Relaxed surfaces of HfZrN2 (R-3m)

Miller indices refer to the conventional cell with roughly a = 3.2 Å, c = 15.7 Å. A slab's termination, or an adsorbate's site, needn't be the most stable one. Unless it was free, the lattice is the bulk crystal's, which may come from another functional.

A (10-14) slab (7 Hf, 14 N and 7 Zr atoms), relaxed in r2SCAN:
28
Lattice="3.2163 0 0 0 6.459 0 0 0 28.7428" pbc="T T F"
N 0 3.315 7.427
N 0 6.437 7.518
Hf 1.608 4.854 7.64
Zr 1.608 1.665 7.659
Hf 0 0.03 9.829
Zr 0 3.215 9.814
N 1.608 4.903 9.751
N 1.608 1.57 9.856
N 0 0.037 12.07
Hf 1.608 1.599 12.081
N 0 3.172 12.144
Zr 1.608 4.841 12.084
N 1.608 1.641 14.339
Hf 0 3.203 14.371
N 1.608 4.765 14.404
Zr 0 6.433 14.371
N 0 3.234 16.599
Zr 1.608 1.565 16.658
Hf 1.608 4.807 16.661
N 0 6.37 16.673
Zr 0 3.191 18.929
N 1.608 4.836 18.887
Hf 0 6.376 18.914
N 1.608 1.503 18.992
Hf 1.608 1.552 21.103
Zr 1.608 4.742 21.084
N 0 6.428 21.225
N 0 3.091 21.316
